Relaxed crystal structures

Ho5InTe4 (I4/m), relaxed in r2SCAN+rVV10:
{"group": "I4/m", "cell": {"a": 9.689, "c": 6.106}, "sites": [["Ho", "2a", 0, 0, 0], ["Ho", "8h", 0.2111, 0.4029, 0], ["In", "2b", 0, 0, 0.5], ["Te", "8h", 0.0957, 0.6971, 0]]}
